Relaxed structures from a DFT study of the ligand transfer F* + BCl3 → Cl* + BFCl2, which hands Cl to a top Sc atom (originally bonded to 5 F) on ScF3(100) at its fivefold site

They can include metastable forms and reference structures, such as a clean host or a free molecule. Learned potentials proposed many of the starting structures, and made any amorphous part.

A slab (BCl3F90Sc30), relaxed in r2SCAN+rVV10 with the first 35 atoms held:
124
Lattice="12.7155 0 0 0 12.7155 0 0 0 27.5" pbc="T T F"
F 8.837 1.39 6.002
F 1.21 3.934 6.002
F 6.298 6.477 6
F 11.379 9.02 6.001
F 3.749 11.561 6.002
Sc 8.912 1.263 7.825
Sc 1.282 3.806 7.824
Sc 6.368 6.349 7.822
Sc 11.455 8.892 7.823
Sc 3.825 11.435 7.824
F 10.866 0.598 7.906
F 0.639 1.844 7.917
F 3.237 3.141 7.907
F 5.725 4.387 7.915
F 8.323 5.684 7.906
F 10.812 6.931 7.918
F 0.694 8.227 7.902
F 3.183 9.474 7.919
F 5.78 10.771 7.904
F 8.268 12.017 7.918
F 4.487 0.663 8.087
F 6.963 1.904 8.101
F 9.573 3.205 8.089
F 12.049 4.447 8.099
F 1.943 5.748 8.091
F 4.419 6.989 8.096
F 7.029 8.292 8.088
F 9.506 9.533 8.1
F 12.117 10.835 8.087
F 1.877 12.076 8.102
Sc 0.005 0.001 8.293
Sc 5.091 2.544 8.293
Sc 10.177 5.087 8.293
Sc 2.548 7.63 8.292
Sc 7.634 10.173 8.293
F 8.924 1.149 10.017
F 1.298 3.718 9.968
F 6.437 6.237 9.96
F 11.556 8.765 9.972
F 3.919 11.366 10.014
F 12.669 0.113 10.208
F 5.069 2.627 10.205
F 10.101 5.229 10.211
F 2.432 7.737 10.207
F 7.504 10.415 10.187
F 9.519 9.495 11.842
Sc 1.265 3.807 11.925
Sc 6.36 6.359 11.91
F 6.938 8.297 11.877
Sc 11.452 8.89 11.922
Sc 8.911 1.264 11.994
F 9.475 3.205 11.997
F 12.05 4.403 12.026
F 1.848 5.741 12.044
F 4.425 6.927 11.975
F 12.052 10.812 12.016
Sc 3.827 11.434 11.991
F 1.9 12.036 12.013
F 4.426 0.648 12.121
F 6.973 1.843 12.135
F 3.184 3.228 12.066
F 5.803 4.446 12.131
F 3.243 9.506 12.123
F 10.832 0.662 12.151
F 0.681 1.891 12.191
F 8.276 5.798 12.224
F 10.857 6.981 12.21
Sc 7.644 10.16 12.18
Sc 5.082 2.555 12.259
Sc 10.165 5.079 12.278
Sc 2.547 7.624 12.271
F 0.64 8.308 12.268
F 5.758 10.839 12.292
F 8.323 12.046 12.287
Sc 0.011 12.704 12.278
F 9.005 1.4 14.045
F 1.251 3.887 13.995
F 6.276 6.565 13.987
F 11.234 9.06 13.989
F 3.674 11.429 14.044
F 7.861 9.713 14.116
F 4.949 2.749 14.181
F 10.218 4.955 14.234
F 2.677 7.576 14.223
F 0.034 12.595 14.235
F 5.785 10.73 15.723
F 8.298 11.98 15.708
F 4.43 0.669 15.879
F 6.979 1.922 15.855
Sc 1.257 3.825 15.918
Sc 6.346 6.379 15.903
Sc 11.437 8.89 15.894
Sc 8.846 1.22 15.996
F 0.598 8.289 16.005
Sc 7.661 10.119 16.044
Sc 3.883 11.475 15.997
F 0.634 1.941 16.11
F 8.218 5.754 16.073
F 10.82 7.019 16.107
F 10.735 0.578 16.205
F 5.732 4.537 16.172
F 1.889 5.696 16.179
F 3.27 9.583 16.241
Sc 5.077 2.565 16.287
F 9.481 3.088 16.344
F 3.104 3.215 16.271
F 12.114 4.421 16.303
F 4.514 7.006 16.323
F 12.057 10.73 16.286
F 1.995 12.057 16.3
Sc 10.149 5.046 16.376
Sc 2.548 7.654 16.364
F 7.003 8.235 16.388
F 9.559 9.498 16.388
Sc 0.009 12.702 16.386
F 7.384 10.687 18.034
F 5.189 2.487 18.112
F 12.71 0.079 18.21
F 10.058 5.248 18.19
F 2.347 7.667 18.181
Cl 7.855 0.592 18.472
Cl 5.019 11.907 18.479
B 6.869 11.728 18.886
Cl 7.082 11.312 20.597

A slab (BCl3F90Sc30), relaxed in r2SCAN+rVV10 with the first 35 atoms held:
124
Lattice="12.7155 0 0 0 12.7155 0 0 0 27.5" pbc="T T F"
F 8.837 1.39 6.002
F 1.21 3.934 6.002
F 6.298 6.477 6
F 11.379 9.02 6.001
F 3.749 11.561 6.002
Sc 8.912 1.263 7.825
Sc 1.282 3.806 7.824
Sc 6.368 6.349 7.822
Sc 11.455 8.892 7.823
Sc 3.825 11.435 7.824
F 10.866 0.598 7.906
F 0.639 1.844 7.917
F 3.237 3.141 7.907
F 5.725 4.387 7.915
F 8.323 5.684 7.906
F 10.812 6.931 7.918
F 0.694 8.227 7.902
F 3.183 9.474 7.919
F 5.78 10.771 7.904
F 8.268 12.017 7.918
F 4.487 0.663 8.087
F 6.963 1.904 8.101
F 9.573 3.205 8.089
F 12.049 4.447 8.099
F 1.943 5.748 8.091
F 4.419 6.989 8.096
F 7.029 8.292 8.088
F 9.506 9.533 8.1
F 12.117 10.835 8.087
F 1.877 12.076 8.102
Sc 0.005 0.001 8.293
Sc 5.091 2.544 8.293
Sc 10.177 5.087 8.293
Sc 2.548 7.63 8.292
Sc 7.634 10.173 8.293
F 8.911 1.175 10.016
F 1.293 3.729 9.975
F 6.433 6.268 9.961
F 11.545 8.774 9.968
F 3.908 11.396 10.017
F 12.671 0.123 10.207
F 5.065 2.559 10.202
F 10.124 5.215 10.211
F 2.459 7.715 10.209
F 7.526 10.328 10.2
Sc 1.266 3.81 11.931
Sc 6.36 6.359 11.913
Sc 11.45 8.895 11.921
F 9.524 9.489 11.899
Sc 8.913 1.267 11.994
F 3.192 3.223 12.033
F 9.472 3.212 12
F 5.805 4.425 12.025
F 4.424 6.921 12.014
F 6.924 8.284 11.989
F 12.052 10.822 12.013
Sc 3.826 11.435 11.996
F 1.898 12.049 12.018
F 10.833 0.679 12.144
F 12.06 4.4 12.074
F 1.853 5.738 12.069
F 3.245 9.508 12.113
F 4.42 0.663 12.192
F 0.685 1.898 12.192
F 6.964 1.854 12.177
Sc 5.083 2.558 12.212
F 8.278 5.796 12.203
F 10.864 6.978 12.196
F 0.649 8.31 12.217
F 8.319 12.063 12.24
Sc 10.166 5.085 12.279
Sc 2.546 7.629 12.278
Sc 7.645 10.162 12.25
F 5.75 10.863 12.26
Sc 0.009 12.709 12.278
F 8.998 1.403 14.048
F 1.35 3.852 14.016
F 6.248 6.331 13.997
F 11.339 9.029 13.984
F 3.652 11.418 14.046
F 4.908 2.934 14.163
F 10.202 4.964 14.233
F 2.63 7.611 14.236
F 7.823 9.851 14.161
F 0.016 12.638 14.236
F 4.423 0.736 15.761
F 6.94 1.988 15.78
F 5.74 10.784 15.79
F 8.283 12.044 15.807
Sc 1.271 3.829 15.935
Sc 6.348 6.355 15.918
Sc 11.438 8.894 15.901
Sc 8.841 1.236 15.999
Sc 3.876 11.493 15.997
F 0.673 1.95 16.138
Sc 5.065 2.592 16.101
F 8.201 5.686 16.111
F 10.838 7.003 16.096
F 0.603 8.279 16.124
F 10.73 0.626 16.233
F 1.912 5.686 16.197
F 6.983 8.176 16.242
F 9.472 3.109 16.325
F 12.131 4.411 16.259
F 4.495 6.957 16.259
F 9.599 9.484 16.311
F 3.249 9.614 16.284
Sc 7.639 10.153 16.259
F 12.084 10.743 16.262
F 1.991 12.108 16.279
F 3.152 3.209 16.4
F 5.716 4.486 16.405
Sc 10.157 5.054 16.374
Sc 2.555 7.668 16.385
Sc 0.001 12.708 16.389
F 5.359 1.999 18.082
F 7.515 10.298 18.078
F 12.713 0.089 18.212
F 10.115 5.208 18.193
F 2.482 7.611 18.21
Cl 7.734 0.772 18.478
Cl 4.897 12.082 18.47
B 5.886 0.937 18.905
Cl 5.692 1.317 20.627

A slab (BCl3F90Sc30), relaxed in r2SCAN+rVV10 with the first 35 atoms held:
124
Lattice="12.7155 0 0 0 12.7155 0 0 0 27.5" pbc="T T F"
F 8.837 1.39 6.002
F 1.21 3.934 6.002
F 6.298 6.477 6
F 11.379 9.02 6.001
F 3.749 11.561 6.002
Sc 8.912 1.263 7.825
Sc 1.282 3.806 7.824
Sc 6.368 6.349 7.822
Sc 11.455 8.892 7.823
Sc 3.825 11.435 7.824
F 10.866 0.598 7.906
F 0.639 1.844 7.917
F 3.237 3.141 7.907
F 5.725 4.387 7.915
F 8.323 5.684 7.906
F 10.812 6.931 7.918
F 0.694 8.227 7.902
F 3.183 9.474 7.919
F 5.78 10.771 7.904
F 8.268 12.017 7.918
F 4.487 0.663 8.087
F 6.963 1.904 8.101
F 9.573 3.205 8.089
F 12.049 4.447 8.099
F 1.943 5.748 8.091
F 4.419 6.989 8.096
F 7.029 8.292 8.088
F 9.506 9.533 8.1
F 12.117 10.835 8.087
F 1.877 12.076 8.102
Sc 0.005 0.001 8.293
Sc 5.091 2.544 8.293
Sc 10.177 5.087 8.293
Sc 2.548 7.63 8.292
Sc 7.634 10.173 8.293
F 8.912 1.175 10.015
F 1.298 3.729 9.976
F 6.434 6.269 9.959
F 11.541 8.773 9.968
F 3.909 11.396 10.018
F 12.67 0.124 10.207
F 5.064 2.557 10.202
F 10.125 5.218 10.211
F 2.461 7.713 10.209
F 7.527 10.328 10.201
Sc 1.271 3.811 11.932
Sc 6.364 6.361 11.912
Sc 11.454 8.899 11.921
F 9.563 9.595 11.904
Sc 8.918 1.269 11.993
F 3.157 3.109 12.044
F 9.583 3.179 11.994
F 5.692 4.465 12.015
F 4.465 7.034 12.017
F 7.035 8.252 11.983
F 12.162 10.789 12.012
Sc 3.828 11.438 11.996
F 1.937 12.156 12.02
F 10.801 0.571 12.146
F 12.101 4.509 12.073
F 1.966 5.704 12.065
F 3.139 9.548 12.114
F 4.522 0.632 12.198
F 0.579 1.936 12.195
F 7.001 1.955 12.17
Sc 5.085 2.558 12.212
F 8.246 5.688 12.199
F 10.763 7.017 12.199
F 0.617 8.204 12.215
F 8.223 12.1 12.246
Sc 10.172 5.087 12.278
Sc 2.549 7.631 12.278
Sc 7.65 10.166 12.251
F 5.72 10.764 12.256
Sc 0.014 12.711 12.279
F 9.008 1.412 14.046
F 1.355 3.859 14.017
F 6.258 6.335 13.996
F 11.356 9.04 13.985
F 3.658 11.426 14.048
F 4.918 2.94 14.162
F 10.211 4.964 14.231
F 2.631 7.614 14.236
F 7.83 9.856 14.161
F 0.027 12.64 14.236
F 4.429 0.742 15.761
F 6.948 1.991 15.778
F 5.749 10.79 15.79
F 8.292 12.05 15.805
Sc 1.279 3.835 15.937
Sc 6.356 6.359 15.916
Sc 11.447 8.9 15.902
Sc 8.851 1.241 15.997
Sc 3.885 11.499 15.998
F 0.685 1.954 16.134
Sc 5.075 2.597 16.101
F 8.209 5.687 16.107
F 10.846 7.007 16.085
F 0.611 8.283 16.132
F 10.739 0.631 16.226
F 1.916 5.692 16.206
F 6.991 8.18 16.245
F 9.48 3.115 16.331
F 12.138 4.412 16.26
F 4.502 6.958 16.251
F 9.607 9.488 16.31
F 3.26 9.618 16.279
Sc 7.648 10.158 16.259
F 12.092 10.749 16.266
F 1.999 12.11 16.288
F 3.162 3.215 16.399
F 5.726 4.49 16.407
Sc 10.166 5.059 16.372
Sc 2.564 7.674 16.386
Sc 0.01 12.714 16.389
F 5.373 2.004 18.08
F 7.528 10.305 18.078
F 12.71 0.106 18.212
F 10.128 5.233 18.191
F 2.506 7.63 18.211
Cl 7.748 0.777 18.477
Cl 4.91 12.087 18.468
B 5.899 0.942 18.904
Cl 5.704 1.323 20.625

A slab (ClF89Sc30), relaxed in r2SCAN+rVV10 with the first 35 atoms held:
120
Lattice="12.7155 0 0 0 12.7155 0 0 0 27.5" pbc="T T F"
F 8.837 1.39 6.002
F 1.21 3.934 6.002
F 6.298 6.477 6
F 11.379 9.02 6.001
F 3.749 11.561 6.002
Sc 8.912 1.263 7.825
Sc 1.282 3.806 7.824
Sc 6.368 6.349 7.822
Sc 11.455 8.892 7.823
Sc 3.825 11.435 7.824
F 10.866 0.598 7.906
F 0.639 1.844 7.917
F 3.237 3.141 7.907
F 5.725 4.387 7.915
F 8.323 5.684 7.906
F 10.812 6.931 7.918
F 0.694 8.227 7.902
F 3.183 9.474 7.919
F 5.78 10.771 7.904
F 8.268 12.017 7.918
F 4.487 0.663 8.087
F 6.963 1.904 8.101
F 9.573 3.205 8.089
F 12.049 4.447 8.099
F 1.943 5.748 8.091
F 4.419 6.989 8.096
F 7.029 8.292 8.088
F 9.506 9.533 8.1
F 12.117 10.835 8.087
F 1.877 12.076 8.102
Sc 0.005 0.001 8.293
Sc 5.091 2.544 8.293
Sc 10.177 5.087 8.293
Sc 2.548 7.63 8.292
Sc 7.634 10.173 8.293
F 8.958 1.144 9.992
F 1.33 3.7 9.974
F 6.418 6.201 9.975
F 11.521 8.772 9.977
F 3.905 11.325 9.979
F 12.652 0.122 10.208
F 5.035 2.698 10.207
F 10.107 5.254 10.205
F 2.466 7.765 10.209
F 7.546 10.363 10.197
F 6.996 8.278 11.838
F 9.545 3.19 11.917
Sc 1.275 3.804 11.929
Sc 6.372 6.363 11.927
Sc 11.453 8.88 11.931
Sc 3.827 11.444 11.932
F 4.456 0.645 12.006
Sc 8.911 1.267 11.969
F 6.984 1.894 12.024
F 12.078 4.444 12.01
F 1.909 5.726 12.017
F 4.452 6.984 11.997
F 9.535 9.53 11.981
F 12.092 10.792 12.01
F 1.914 12.069 11.987
F 10.815 0.615 12.205
F 0.648 1.9 12.201
F 3.179 3.186 12.166
F 5.741 4.47 12.245
F 8.265 5.734 12.223
F 10.822 6.983 12.209
F 0.638 8.261 12.233
F 3.198 9.54 12.194
Sc 7.635 10.159 12.219
F 5.73 10.813 12.235
F 8.28 12.062 12.208
Sc 5.095 2.551 12.266
Sc 10.173 5.066 12.268
Sc 2.555 7.623 12.27
Sc 0.008 12.698 12.27
F 8.91 1.548 13.989
F 1.221 3.925 13.996
F 6.337 6.652 14.003
F 11.327 8.999 14.001
F 3.761 11.576 14.009
F 5.069 2.475 14.218
F 10.212 4.92 14.226
F 2.659 7.531 14.225
F 7.585 9.686 14.154
F 0.111 12.539 14.216
F 8.217 11.988 15.037
Sc 8.831 1.063 15.908
Sc 1.266 3.792 15.913
Sc 6.403 6.481 15.919
Sc 11.431 8.827 15.91
Sc 3.815 11.483 15.924
F 10.743 0.485 15.988
F 0.6 8.229 16.034
F 6.994 1.809 16.133
F 0.652 1.904 16.084
F 5.774 4.581 16.072
F 8.241 5.771 16.109
F 3.247 9.584 16.147
Sc 7.702 10.331 16.07
F 3.136 3.181 16.163
F 1.919 5.655 16.243
F 10.815 6.959 16.164
F 9.552 9.514 16.244
F 5.733 10.84 16.15
F 4.435 0.611 16.292
Sc 5.118 2.599 16.347
F 9.493 2.966 16.292
F 12.121 4.379 16.291
F 4.542 7.034 16.331
F 12.078 10.669 16.305
F 1.957 12.029 16.304
Sc 10.133 4.938 16.368
Sc 2.557 7.625 16.359
F 7.031 8.361 16.436
Sc 12.687 12.664 16.352
Cl 8.28 12.031 17.83
F 12.599 0.123 18.169
F 5.118 2.719 18.171
F 10.05 5.083 18.188
F 2.403 7.741 18.178
